Relaxed structures from a DFT study of the intrinsic stacking fault on (111) in a random zinc-blende Cd0.5Hg0.5Te alloy

They can include metastable forms and reference structures, such as a clean host or a free molecule. Learned potentials proposed many of the starting structures, and made any amorphous part.

The alloy (36 Cd, 36 Hg and 72 Te atoms), relaxed in r2SCAN:
144
Lattice="13.9266 -8.0405 0 0 16.0811 0 0 -2.6802 22.7625" pbc="T T T"
Hg 11.609 -6.701 0.476
Hg 4.646 -2.681 0.471
Cd 9.288 -2.681 0.473
Cd 13.923 -2.684 0.475
Hg 2.327 1.343 0.475
Cd 6.969 1.342 0.475
Hg 11.603 1.341 0.473
Cd 4.641 5.357 0.472
Cd 9.284 5.361 0.474
Hg 2.317 9.379 0.473
Cd 6.962 9.385 0.47
Hg 0.007 13.401 0.474
Te 11.606 -6.702 3.319
Te 4.645 -2.671 3.318
Te 9.281 -2.676 3.311
Te 2.328 1.341 3.322
Te 6.964 1.343 3.316
Te 11.605 1.35 3.32
Te 0.004 5.364 3.313
Te 4.636 5.36 3.312
Te 9.287 5.355 3.314
Te 2.316 9.379 3.32
Te 6.96 9.382 3.31
Te 0.009 13.399 3.321
Hg 9.283 -5.361 4.261
Cd 2.323 -1.338 4.261
Cd 6.966 -1.337 4.262
Hg 11.605 -1.338 4.262
Hg -0.001 2.682 4.264
Cd 4.646 2.685 4.26
Cd 9.281 2.68 4.267
Cd 2.323 6.701 4.264
Hg 6.965 6.702 4.262
Hg 11.609 6.698 4.267
Cd 0.001 10.721 4.264
Hg 4.64 10.724 4.263
Te 9.287 -5.367 7.107
Te 13.919 -5.367 7.111
Te 2.316 -1.336 7.101
Te 6.968 -1.334 7.101
Te 11.606 -1.342 7.113
Te 4.641 2.686 7.1
Te 9.295 2.673 7.105
Te 13.923 2.674 7.104
Te 2.317 6.703 7.102
Te 6.967 6.7 7.105
Te 11.604 6.696 7.116
Te 4.644 10.723 7.107
Cd 11.603 -4.019 8.048
Hg 4.642 0.005 8.048
Hg 6.966 -4.017 8.052
Cd -0.001 -0.005 8.054
Cd 9.286 -0.002 8.057
Hg 2.316 4.022 8.055
Hg 6.966 4.018 8.053
Cd 11.609 4.019 8.055
Cd 0.001 8.038 8.054
Hg 4.643 8.041 8.051
Cd 9.282 8.038 8.053
Hg 2.322 12.062 8.052
Te 13.923 -8.031 10.893
Te 6.962 -4.011 10.898
Te 11.594 -4.026 10.889
Te 4.64 0.002 10.898
Te 9.285 0.002 10.897
Te 13.922 0.004 10.893
Te 2.317 4.018 10.898
Te 6.964 4.014 10.897
Te 11.611 4.015 10.895
Te 4.644 8.038 10.895
Te 9.287 8.041 10.893
Te 2.326 12.064 10.895
Cd 11.601 -6.701 11.85
Cd 4.642 -2.675 11.844
Cd 9.286 -2.676 11.845
Hg 13.921 -2.679 11.843
Cd 2.32 1.339 11.843
Cd 6.962 1.334 11.844
Hg 4.64 5.358 11.849
Hg 9.287 5.358 11.847
Hg 2.323 9.378 11.844
Hg 6.963 9.382 11.844
Hg 0.003 13.404 11.849
Cd 11.605 1.339 11.851
Te 11.61 -6.696 14.694
Te 4.641 -2.685 14.692
Te 9.284 -2.689 14.691
Te 13.922 -2.681 14.696
Te 2.314 1.339 14.69
Te 6.963 1.344 14.691
Te 11.605 1.339 14.696
Te 4.643 5.361 14.704
Te 9.279 5.364 14.7
Te 2.325 9.384 14.699
Te 6.956 9.383 14.699
Te 0.003 13.404 14.702
Cd 13.924 -8.041 15.647
Cd 6.961 -4.017 15.646
Cd 11.604 -4.02 15.649
Hg 4.642 0.001 15.649
Hg 9.283 -0.005 15.648
Cd 6.962 4.019 15.646
Hg 11.602 4.022 15.65
Cd 4.639 8.038 15.649
Cd 2.32 12.063 15.646
Hg 2.319 4.021 15.654
Hg 0.001 8.041 15.652
Hg 9.284 8.046 15.655
Te 6.969 -4.025 18.492
Te 11.605 -4.02 18.495
Te -0.001 0.004 18.493
Te 4.637 0 18.499
Te 9.282 -0.006 18.5
Te 2.317 4.019 18.506
Te 6.964 4.017 18.494
Te 11.605 4.018 18.502
Te 0.005 8.04 18.505
Te 4.643 8.042 18.496
Te 9.286 8.045 18.506
Te 2.321 12.056 18.493
Cd 11.609 -6.701 19.444
Hg 4.642 -2.682 19.445
Cd 9.285 -2.683 19.444
Cd 13.922 -2.678 19.443
Cd 2.318 1.337 19.445
Hg 6.961 1.337 19.448
Cd 2.324 9.38 19.445
Cd 6.96 9.379 19.444
Hg 11.602 1.337 19.45
Hg 4.645 5.356 19.453
Hg 9.285 5.358 19.452
Hg 13.925 5.359 19.451
Te 11.606 -6.696 22.284
Te 4.65 -2.677 22.289
Te 9.278 -2.685 22.284
Te 13.923 -2.687 22.284
Te 2.32 1.349 22.284
Te 6.964 1.34 22.297
Te 11.604 1.344 22.294
Te 4.648 5.356 22.296
Te 9.281 5.358 22.297
Te 2.326 9.378 22.284
Te 6.973 9.377 22.284
Te 0.005 13.403 22.292

The alloy (36 Cd, 36 Hg and 72 Te atoms), relaxed in r2SCAN:
144
Lattice="13.9266 -8.0405 0 0 16.0811 0 2.3211 1.3401 22.763" pbc="T T T"
Cd 9.288 -2.681 0.472
Cd 13.923 -2.683 0.475
Hg 2.328 1.343 0.475
Cd 6.969 1.343 0.475
Hg 11.603 1.342 0.473
Cd 4.642 5.358 0.473
Cd 9.285 5.363 0.474
Hg 13.935 5.362 0.474
Hg 2.318 9.38 0.473
Cd 6.964 9.386 0.47
Hg 11.61 9.38 0.475
Hg 4.646 13.4 0.471
Te 9.279 -2.679 3.31
Te 13.929 -2.679 3.313
Te 2.326 1.338 3.322
Te 6.962 1.34 3.316
Te 11.604 1.347 3.319
Te 4.635 5.357 3.313
Te 9.286 5.353 3.314
Te 13.934 5.355 3.321
Te 2.314 9.376 3.32
Te 6.959 9.38 3.31
Te 11.604 9.376 3.319
Te 4.643 13.407 3.317
Hg 13.923 -5.362 4.264
Cd 6.964 -1.34 4.262
Hg 11.603 -1.341 4.261
Cd 4.645 2.683 4.259
Cd 9.279 2.678 4.266
Cd 13.927 2.679 4.263
Cd 2.322 6.698 4.264
Hg 6.963 6.7 4.263
Hg 11.608 6.695 4.268
Hg 4.639 10.721 4.264
Hg 9.281 10.718 4.261
Cd 2.322 14.741 4.261
Te 13.919 -5.365 7.111
Te 6.969 -1.332 7.1
Te 11.607 -1.34 7.111
Te 4.642 2.689 7.1
Te 9.296 2.676 7.103
Te 13.925 2.677 7.103
Te 2.319 6.706 7.102
Te 6.968 6.703 7.106
Te 11.606 6.7 7.117
Te 4.646 10.726 7.107
Te 9.29 10.718 7.108
Te 2.317 14.748 7.102
Hg 4.643 0.008 8.047
Cd 11.604 -4.016 8.051
Cd 9.287 0.001 8.054
Cd 13.929 0 8.051
Hg 2.316 4.023 8.052
Hg 6.968 4.021 8.053
Cd 11.61 4.021 8.053
Hg 4.645 8.044 8.053
Cd 9.284 8.041 8.053
Cd 13.927 8.038 8.057
Hg 2.325 12.065 8.053
Hg 6.968 12.067 8.053
Te 11.593 -4.026 10.893
Te 4.64 0.002 10.897
Te 9.284 0.001 10.893
Te 13.92 0.003 10.889
Te 2.315 4.015 10.895
Te 6.963 4.013 10.897
Te 11.609 4.013 10.893
Te 4.644 8.038 10.898
Te 9.287 8.041 10.893
Te 13.924 8.049 10.897
Te 2.326 12.063 10.897
Te 6.962 12.068 10.9
Cd 9.285 -2.677 11.846
Hg 13.92 -2.68 11.842
Cd 2.319 1.336 11.847
Cd 6.962 1.335 11.845
Cd 11.603 1.339 11.848
Hg 4.64 5.357 11.842
Hg 9.285 5.356 11.846
Hg 13.929 5.361 11.849
Hg 2.322 9.379 11.842
Cd 4.641 13.404 11.845
Hg 6.962 9.381 11.85
Cd 11.603 9.38 11.851
Te 9.277 -2.679 14.692
Te 13.931 -2.675 14.697
Te 2.327 1.342 14.693
Te 6.963 1.335 14.693
Te 11.603 1.332 14.692
Te 4.635 5.36 14.697
Te 9.282 5.363 14.699
Te 13.926 5.358 14.7
Te 2.315 9.378 14.696
Te 6.963 9.38 14.705
Te 11.6 9.381 14.695
Te 4.647 13.404 14.692
Cd 4.643 0.001 15.646
Cd 9.282 -0.001 15.646
Cd 13.921 0.003 15.649
Cd 2.317 4.015 15.648
Hg 11.602 4.018 15.65
Cd 9.283 8.041 15.646
Hg 13.927 8.041 15.648
Cd 6.961 12.058 15.648
Hg 11.609 -4.016 15.652
Hg 6.959 4.023 15.651
Hg 4.637 8.041 15.656
Hg 2.323 12.06 15.652
Te 11.607 -4.015 18.504
Te 4.642 -0.005 18.493
Te 9.29 -0.004 18.491
Te 13.927 0 18.496
Te 2.321 4.025 18.493
Te 6.959 4.021 18.502
Te 11.605 4.016 18.502
Te 4.639 8.04 18.508
Te 9.285 8.038 18.495
Te 13.927 8.039 18.5
Te 2.326 12.061 18.505
Te 6.965 12.063 18.494
Cd 9.281 -2.681 19.442
Cd 13.93 -2.681 19.444
Hg 6.963 1.338 19.446
Cd 11.606 1.337 19.445
Cd 4.639 5.358 19.448
Cd 2.317 9.384 19.445
Hg 11.607 9.379 19.449
Cd 4.647 13.401 19.444
Hg 2.32 1.339 19.45
Hg 9.283 5.359 19.451
Hg 13.924 5.359 19.452
Hg 6.967 9.378 19.453
Te 9.295 -2.683 22.282
Te 13.928 -2.675 22.284
Te 2.327 1.343 22.291
Te 6.972 1.344 22.289
Te 11.599 1.336 22.284
Te 4.642 5.37 22.287
Te 9.286 5.362 22.299
Te 13.926 5.366 22.295
Te 2.318 9.375 22.285
Te 6.97 9.378 22.297
Te 11.603 9.379 22.295
Te 4.648 13.399 22.283

The alloy (36 Cd, 36 Hg and 72 Te atoms), relaxed in r2SCAN:
144
Lattice="13.9266 -8.0405 0 0 16.0811 0 -2.3211 1.3401 22.7628" pbc="T T T"
Hg 11.609 -6.701 0.476
Hg 4.646 -2.681 0.471
Cd 9.288 -2.681 0.472
Hg 2.327 1.343 0.474
Cd 6.969 1.343 0.476
Hg 11.603 1.341 0.473
Cd -0.004 5.358 0.475
Cd 4.641 5.358 0.473
Cd 9.284 5.363 0.475
Hg 2.317 9.379 0.473
Cd 6.962 9.386 0.47
Hg 0.008 13.402 0.474
Te 4.646 -2.675 3.317
Te 9.282 -2.679 3.311
Te 2.33 1.338 3.321
Te 6.966 1.34 3.317
Te 11.607 1.347 3.319
Te 0.005 5.362 3.312
Te 4.637 5.357 3.313
Te 9.289 5.353 3.314
Te 2.318 9.375 3.32
Te 6.962 9.379 3.31
Te 11.608 9.376 3.319
Te 0.011 13.396 3.321
Cd 2.325 -1.34 4.26
Cd 6.967 -1.34 4.262
Hg 11.606 -1.341 4.261
Hg 0.001 2.679 4.264
Cd 4.648 2.683 4.26
Cd 9.283 2.678 4.266
Cd 2.324 6.698 4.265
Hg 6.966 6.7 4.264
Hg 11.611 6.695 4.267
Cd 0.003 10.719 4.263
Hg 4.642 10.721 4.264
Hg 9.284 10.717 4.261
Te 2.314 -1.333 7.101
Te 6.966 -1.332 7.1
Te 11.604 -1.339 7.112
Te -0.011 2.677 7.111
Te 4.639 2.689 7.1
Te 9.293 2.676 7.104
Te 2.315 6.705 7.103
Te 6.965 6.703 7.107
Te 11.603 6.7 7.116
Te -0.005 10.717 7.103
Te 4.643 10.726 7.107
Te 9.285 10.717 7.107
Cd 11.6 -4.017 8.049
Hg 4.64 0.009 8.046
Hg 6.964 -4.014 8.054
Cd 9.284 0.001 8.054
Hg 2.313 4.024 8.055
Hg 6.964 4.021 8.053
Cd 11.608 4.021 8.053
Cd 0 8.041 8.054
Hg 4.642 8.044 8.053
Cd 9.281 8.04 8.054
Hg 2.321 12.065 8.051
Cd -0.002 16.079 8.055
Te 6.963 -4.013 10.901
Te 11.593 -4.027 10.89
Te -0.002 0.009 10.894
Te 4.641 0.002 10.896
Te 9.286 0.001 10.893
Te 2.317 4.015 10.898
Te 6.964 4.014 10.898
Te 11.612 4.014 10.892
Te -0.004 8.043 10.893
Te 4.645 8.038 10.897
Te 9.288 8.04 10.894
Te 2.328 12.062 10.895
Cd 4.643 -2.676 11.843
Cd 9.285 -2.677 11.846
Cd 2.32 1.337 11.846
Cd 6.964 1.335 11.843
Cd 11.606 1.339 11.848
Hg -0.006 5.36 11.841
Hg 4.641 5.356 11.847
Hg 9.288 5.356 11.846
Hg 2.323 9.378 11.847
Hg 6.964 9.382 11.848
Hg 0.004 13.402 11.845
Cd 11.602 9.379 11.851
Te 11.611 -6.699 14.695
Te 4.635 -2.677 14.691
Te 9.289 -2.676 14.693
Te 2.322 1.335 14.693
Te 6.964 1.333 14.691
Te 11.599 1.338 14.693
Te -0.007 5.358 14.694
Te 4.642 5.362 14.701
Te 9.285 5.359 14.698
Te 2.32 9.381 14.702
Te 6.959 9.381 14.701
Te 0.006 13.404 14.699
Cd 11.601 -4.025 15.647
Cd 0.001 0.003 15.645
Cd 4.643 0.002 15.646
Cd 9.282 0 15.649
Cd 4.638 8.04 15.646
Hg 9.282 8.041 15.65
Cd 2.321 12.057 15.648
Hg 6.963 -4.017 15.653
Hg 2.318 4.021 15.651
Hg 6.963 4.019 15.651
Hg 11.608 4.021 15.652
Hg -0.005 8.039 15.653
Te 6.964 -4.015 18.504
Te 11.605 -4.015 18.492
Te 4.647 -0.004 18.492
Te 9.283 0 18.495
Te 2.315 4.021 18.502
Te 6.962 4.015 18.503
Te 11.609 4.021 18.505
Te -0.005 8.04 18.505
Te 4.643 8.038 18.495
Te 9.284 8.039 18.502
Te 2.321 12.063 18.494
Te 0 16.077 18.493
Cd 9.287 -2.68 19.443
Hg 2.32 1.338 19.446
Cd 6.963 1.336 19.445
Cd 11.6 1.343 19.442
Cd -0.004 5.359 19.447
Cd 0.003 13.401 19.444
Cd 4.638 13.4 19.442
Hg 11.604 -6.701 19.45
Hg 4.64 5.358 19.451
Hg 9.281 5.359 19.453
Hg 2.324 9.378 19.453
Hg 6.964 9.379 19.451
Te 11.61 -6.697 22.291
Te 4.652 -2.683 22.282
Te 9.285 -2.675 22.283
Te 2.329 1.344 22.289
Te 6.956 1.336 22.284
Te 11.601 1.334 22.283
Te -0.002 5.37 22.286
Te 4.642 5.362 22.3
Te 9.283 5.366 22.296
Te 2.326 9.378 22.296
Te 6.96 9.38 22.297
Te 0.005 13.399 22.284

The alloy (36 Cd, 36 Hg and 72 Te atoms), relaxed in r2SCAN:
144
Lattice="13.9266 -8.0405 0 0 16.0811 0 2.3211 1.3401 22.763" pbc="T T T"
Cd 9.287 -2.681 0.472
Cd 13.922 -2.684 0.475
Hg 2.324 1.34 0.48
Cd 6.968 1.342 0.474
Hg 11.604 1.343 0.476
Cd 4.64 5.357 0.471
Cd 9.284 5.362 0.471
Hg 13.933 5.36 0.477
Hg 2.318 9.379 0.477
Cd 6.962 9.386 0.468
Hg 11.609 9.378 0.479
Hg 4.644 13.401 0.476
Te 9.28 -2.678 3.311
Te 13.93 -2.678 3.313
Te 2.327 1.339 3.325
Te 6.964 1.341 3.315
Te 11.605 1.348 3.321
Te 4.636 5.357 3.311
Te 9.287 5.354 3.311
Te 13.935 5.356 3.323
Te 2.316 9.376 3.322
Te 6.96 9.38 3.308
Te 11.605 9.377 3.321
Te 4.645 13.408 3.321
Hg 13.924 -5.36 4.266
Cd 6.966 -1.338 4.263
Hg 11.605 -1.341 4.261
Cd 4.647 2.684 4.26
Cd 9.28 2.679 4.265
Cd 13.929 2.679 4.265
Cd 2.323 6.697 4.265
Hg 6.965 6.7 4.261
Hg 11.608 6.696 4.268
Hg 4.641 10.721 4.265
Hg 9.281 10.719 4.262
Cd 2.323 14.741 4.263
Te 13.915 -5.367 7.112
Te 6.966 -1.334 7.102
Te 11.604 -1.341 7.112
Te 4.638 2.686 7.101
Te 9.293 2.675 7.103
Te 13.922 2.674 7.106
Te 2.316 6.703 7.103
Te 6.965 6.701 7.104
Te 11.603 6.698 7.117
Te 4.643 10.724 7.108
Te 9.286 10.716 7.108
Te 2.314 14.746 7.103
Hg 4.64 0.006 8.049
Cd 11.601 -4.018 8.05
Cd 9.284 0 8.054
Cd 13.927 -0.003 8.054
Hg 2.313 4.021 8.056
Hg 6.965 4.019 8.051
Cd 11.607 4.019 8.053
Hg 4.642 8.041 8.051
Cd 9.28 8.039 8.053
Cd 13.924 8.036 8.057
Hg 2.322 12.063 8.054
Hg 6.964 12.065 8.055
Te 11.596 -4.023 10.892
Te 4.641 0.003 10.899
Te 9.287 0.003 10.894
Te 13.925 0.003 10.892
Te 2.319 4.018 10.899
Te 6.966 4.015 10.896
Te 11.613 4.017 10.893
Te 4.647 8.038 10.895
Te 9.288 8.042 10.893
Te 13.925 8.05 10.896
Te 2.329 12.064 10.898
Te 6.965 12.069 10.902
Cd 9.287 -2.675 11.842
Hg 13.924 -2.678 11.844
Cd 2.322 1.339 11.844
Cd 6.965 1.337 11.838
Cd 11.608 1.342 11.843
Hg 4.643 5.357 11.843
Hg 9.289 5.357 11.842
Hg 13.932 5.363 11.847
Hg 2.327 9.378 11.841
Hg 6.964 9.382 11.846
Cd 11.602 9.381 11.845
Cd 4.644 13.406 11.844
Te 9.284 -2.668 14.681
Te 13.922 -2.682 14.691
Te 2.313 1.336 14.684
Te 6.961 1.331 14.679
Te 11.609 1.333 14.68
Te 4.646 5.362 14.689
Te 9.28 5.36 14.687
Te 13.931 5.363 14.691
Te 2.329 9.38 14.686
Te 6.958 9.378 14.693
Te 11.609 9.388 14.682
Te 4.64 13.4 14.686
Cd 13.928 -5.36 15.64
Cd 6.959 -1.343 15.64
Cd 11.606 -1.339 15.64
Hg 4.641 2.678 15.637
Hg 9.285 2.676 15.629
Hg 13.931 2.679 15.635
Hg 2.321 6.698 15.638
Cd 6.967 6.701 15.638
Hg 11.603 6.702 15.634
Cd 4.644 10.724 15.641
Hg 9.283 10.726 15.634
Cd 2.324 14.743 15.641
Te 13.926 -5.356 18.485
Te 6.961 -1.347 18.484
Te 11.604 -1.344 18.485
Te 4.646 2.684 18.489
Te 9.29 2.678 18.483
Te 13.923 2.674 18.49
Te 2.32 6.699 18.496
Te 6.959 6.698 18.485
Te 11.603 6.701 18.487
Te 4.633 10.724 18.487
Te 9.28 10.724 18.487
Te 2.323 14.74 18.487
Cd 9.282 -2.678 19.436
Cd 13.925 -2.682 19.439
Hg 2.324 1.342 19.442
Hg 6.968 1.34 19.438
Cd 11.605 1.334 19.437
Cd 4.642 5.361 19.442
Hg 9.284 5.36 19.441
Hg 13.923 5.36 19.442
Cd 2.318 9.382 19.438
Hg 6.96 9.38 19.444
Hg 11.603 9.381 19.441
Cd 4.641 13.401 19.439
Te 9.291 -2.682 22.283
Te 13.926 -2.677 22.286
Te 2.324 1.341 22.292
Te 6.969 1.342 22.29
Te 11.6 1.336 22.284
Te 4.639 5.366 22.287
Te 9.284 5.361 22.296
Te 13.926 5.364 22.293
Te 2.317 9.376 22.285
Te 6.967 9.377 22.294
Te 11.603 9.379 22.293
Te 4.647 13.399 22.286

The alloy (36 Cd, 36 Hg and 72 Te atoms), relaxed in r2SCAN:
144
Lattice="13.9266 -8.0405 0 0 16.0811 0 -2.3211 1.3401 22.7629" pbc="T T T"
Hg 11.608 -6.703 0.479
Hg 4.643 -2.68 0.477
Cd 9.287 -2.681 0.471
Hg 2.324 1.342 0.478
Cd 6.967 1.342 0.474
Hg 11.603 1.343 0.476
Cd -0.006 5.358 0.473
Cd 4.64 5.357 0.472
Cd 9.284 5.363 0.472
Hg 2.317 9.379 0.478
Cd 6.961 9.386 0.468
Hg 0.005 13.402 0.478
Te 4.644 -2.673 3.321
Te 9.28 -2.678 3.31
Te 2.326 1.339 3.324
Te 6.963 1.341 3.315
Te 11.604 1.348 3.321
Te 0.003 5.363 3.312
Te 4.635 5.358 3.312
Te 9.286 5.354 3.312
Te 2.315 9.376 3.323
Te 6.959 9.381 3.309
Te 11.605 9.377 3.321
Te 0.007 13.397 3.323
Cd 2.322 -1.339 4.263
Cd 6.966 -1.339 4.263
Hg 11.604 -1.341 4.261
Hg -0.002 2.681 4.265
Cd 4.646 2.684 4.26
Cd 9.279 2.679 4.265
Cd 2.322 6.698 4.265
Hg 6.964 6.701 4.262
Hg 11.607 6.696 4.268
Cd 0.001 10.719 4.266
Hg 4.641 10.722 4.265
Hg 9.281 10.719 4.262
Te 2.317 -1.335 7.103
Te 6.97 -1.334 7.102
Te 11.608 -1.342 7.112
Te -0.008 2.675 7.112
Te 4.642 2.687 7.1
Te 9.296 2.675 7.103
Te 2.319 6.703 7.103
Te 6.968 6.701 7.105
Te 11.606 6.698 7.117
Te -0.002 10.715 7.106
Te 4.647 10.723 7.109
Te 9.289 10.715 7.108
Hg 4.643 0.006 8.047
Hg 6.967 -4.016 8.055
Cd 11.604 -4.018 8.05
Cd 9.288 0 8.054
Hg 2.317 4.022 8.056
Hg 6.968 4.019 8.052
Cd 11.61 4.019 8.053
Cd 0.003 8.038 8.054
Hg 4.645 8.041 8.053
Cd 9.283 8.038 8.054
Hg 2.325 12.063 8.053
Cd 0 16.078 8.056
Te 6.961 -4.012 10.902
Te 11.592 -4.024 10.892
Te -0.005 0.01 10.895
Te 4.638 0.003 10.897
Te 9.285 0.002 10.894
Te 2.315 4.018 10.899
Te 6.963 4.015 10.896
Te 11.61 4.016 10.893
Te -0.005 8.044 10.893
Te 4.643 8.038 10.897
Te 9.284 8.041 10.894
Te 2.325 12.064 10.897
Cd 4.641 -2.675 11.842
Cd 9.284 -2.676 11.842
Cd 2.319 1.339 11.842
Cd 6.962 1.336 11.835
Cd 11.605 1.342 11.844
Hg -0.007 5.362 11.843
Hg 4.64 5.357 11.844
Hg 9.287 5.356 11.845
Hg 2.323 9.379 11.843
Hg 6.961 9.382 11.846
Cd 11.599 9.38 11.846
Hg 0.002 13.404 11.845
Te 11.61 -6.694 14.683
Te 9.284 -2.668 14.681
Te 2.314 1.335 14.683
Te 6.963 1.33 14.675
Te 11.61 1.334 14.681
Te -0.005 5.358 14.69
Te 4.647 5.361 14.69
Te 9.283 5.359 14.69
Te 2.327 9.38 14.688
Te 6.96 9.378 14.693
Te 0.005 13.404 14.688
Te 4.641 13.4 14.684
Hg 9.285 -5.355 15.636
Cd 2.326 -1.339 15.639
Cd 6.96 -1.344 15.639
Cd 11.606 -1.339 15.64
Cd 0.003 2.68 15.639
Hg 4.642 2.677 15.633
Hg 9.285 2.675 15.633
Hg 2.322 6.698 15.638
Cd 6.967 6.7 15.637
Hg 11.605 6.702 15.638
Hg 0.004 10.721 15.637
Cd 4.644 10.723 15.637
Te 9.285 -5.356 18.489
Te 6.962 -1.343 18.483
Te 11.606 -1.342 18.485
Te 0.005 2.685 18.484
Te 4.65 2.678 18.485
Te 9.283 2.675 18.488
Te 2.318 6.698 18.492
Te 6.963 6.701 18.486
Te 11.608 6.699 18.491
Te -0.008 10.723 18.492
Te 4.637 10.725 18.483
Te 2.322 14.735 18.485
Hg 11.607 -6.7 19.441
Cd 4.641 -2.68 19.438
Cd 9.284 -2.678 19.436
Hg 2.326 1.341 19.44
Cd 6.967 1.335 19.437
Cd 11.602 1.338 19.436
Cd -0.003 5.359 19.441
Hg 4.642 5.359 19.441
Hg 9.283 5.361 19.443
Hg 2.316 9.38 19.445
Hg 6.962 9.382 19.442
Cd 0.002 13.402 19.438
Te 11.608 -6.699 22.292
Te 4.649 -2.681 22.284
Te 9.283 -2.677 22.283
Te 2.326 1.343 22.29
Te 6.957 1.337 22.283
Te 11.601 1.335 22.284
Te -0.003 5.368 22.286
Te 4.641 5.361 22.297
Te 9.283 5.364 22.294
Te 2.324 9.378 22.296
Te 6.959 9.38 22.293
Te 0.004 13.399 22.286

The alloy (36 Cd, 36 Hg and 72 Te atoms), relaxed in r2SCAN:
144
Lattice="13.9266 -8.0405 0 0 16.0811 0 0 -2.6802 22.7629" pbc="T T T"
Hg 11.609 -6.705 0.48
Hg 4.644 -2.68 0.477
Cd 9.288 -2.681 0.472
Cd 13.922 -2.685 0.474
Hg 2.325 1.34 0.478
Cd 6.968 1.341 0.473
Hg 11.604 1.342 0.475
Cd 4.641 5.355 0.472
Cd 9.284 5.36 0.472
Hg 2.318 9.378 0.479
Cd 6.962 9.385 0.469
Hg 0.006 13.4 0.478
Te 11.605 -6.705 3.321
Te 4.645 -2.674 3.322
Te 9.281 -2.678 3.311
Te 2.327 1.338 3.323
Te 6.963 1.34 3.314
Te 11.605 1.347 3.321
Te 0.003 5.361 3.312
Te 4.636 5.356 3.312
Te 9.287 5.352 3.311
Te 2.316 9.375 3.323
Te 6.96 9.38 3.31
Te 0.008 13.395 3.323
Hg 9.281 -5.362 4.262
Hg 13.925 -5.361 4.265
Cd 2.322 -1.341 4.262
Cd 6.966 -1.339 4.263
Hg 11.605 -1.341 4.262
Cd 4.647 2.683 4.26
Cd 9.28 2.678 4.265
Cd 2.323 6.696 4.265
Hg 6.965 6.699 4.261
Hg 11.608 6.695 4.267
Cd 0.001 10.718 4.266
Hg 4.641 10.721 4.266
Te 9.287 -5.362 7.108
Te 13.918 -5.363 7.112
Te 2.315 -1.333 7.102
Te 6.968 -1.33 7.102
Te 11.606 -1.338 7.112
Te 4.64 2.689 7.1
Te 9.294 2.677 7.103
Te 13.923 2.677 7.106
Te 2.317 6.706 7.103
Te 6.967 6.703 7.104
Te 11.604 6.7 7.117
Te 4.645 10.727 7.109
Cd 11.602 -4.015 8.05
Hg 4.641 0.009 8.048
Cd 13.925 -8.042 8.055
Hg 6.966 -4.013 8.055
Cd 9.286 0.002 8.056
Hg 2.315 4.024 8.056
Hg 6.966 4.022 8.052
Cd 11.608 4.022 8.054
Cd 0.002 8.04 8.055
Hg 4.644 8.043 8.052
Cd 9.282 8.041 8.052
Hg 2.323 12.066 8.054
Te 13.923 -8.034 10.894
Te 6.962 -4.015 10.902
Te 11.595 -4.026 10.891
Te 4.639 0 10.898
Te 9.286 0 10.896
Te 13.923 0.001 10.894
Te 2.317 4.015 10.899
Te 6.964 4.012 10.896
Te 11.611 4.013 10.894
Te 4.645 8.034 10.896
Te 9.286 8.039 10.892
Te 2.326 12.061 10.898
Cd 11.6 -6.702 11.843
Cd 4.641 -2.678 11.844
Cd 9.285 -2.679 11.842
Hg 13.922 -2.681 11.844
Cd 2.319 1.336 11.84
Cd 6.963 1.334 11.837
Cd 11.607 1.339 11.847
Hg 4.641 5.354 11.845
Hg 9.288 5.355 11.844
Hg 2.326 9.376 11.841
Hg 6.963 9.38 11.844
Hg 0.003 13.401 11.847
Te 11.609 -6.692 14.68
Te 4.64 -2.681 14.686
Te 9.284 -2.668 14.681
Te 13.921 -2.681 14.691
Te 2.311 1.337 14.68
Te 6.96 1.333 14.678
Te 11.61 1.336 14.684
Te 4.644 5.362 14.691
Te 9.281 5.362 14.688
Te 2.329 9.382 14.686
Te 6.96 9.379 14.691
Te 0.004 13.406 14.691
Hg 9.284 -5.354 15.635
Cd 2.326 -1.338 15.638
Cd 6.958 -1.341 15.635
Cd 11.605 -1.337 15.64
Cd 0.001 2.682 15.639
Hg 4.64 2.679 15.636
Hg 9.285 2.678 15.632
Hg 2.32 6.7 15.64
Cd 6.965 6.7 15.637
Hg 11.603 6.704 15.635
Hg 0.004 10.723 15.638
Cd 4.645 10.726 15.639
Te 9.284 -5.362 18.492
Te 2.325 -1.334 18.483
Te 6.97 -1.342 18.48
Te 11.604 -1.347 18.485
Te 0.001 2.68 18.485
Te 4.639 2.679 18.488
Te 9.284 2.684 18.485
Te 2.314 6.703 18.496
Te 6.959 6.705 18.484
Te 11.605 6.705 18.489
Te 0.001 10.72 18.491
Te 4.642 10.714 18.485
Cd 11.608 -6.698 19.437
Hg 4.644 -2.681 19.439
Cd 9.285 -2.682 19.437
Cd 13.923 -2.682 19.438
Cd 2.32 1.34 19.44
Hg 6.966 1.341 19.438
Hg 11.602 1.34 19.44
Hg 4.64 5.359 19.445
Hg 9.284 5.364 19.443
Cd 2.321 9.383 19.439
Cd 6.962 9.381 19.439
Hg 0.001 13.403 19.442
Te 11.605 -6.699 22.284
Te 4.648 -2.679 22.289
Te 9.279 -2.685 22.283
Te 13.923 -2.686 22.285
Te 2.319 1.346 22.285
Te 6.963 1.339 22.294
Te 11.605 1.343 22.292
Te 4.646 5.356 22.297
Te 9.281 5.357 22.295
Te 2.326 9.378 22.287
Te 6.97 9.379 22.285
Te 0.004 13.401 22.293
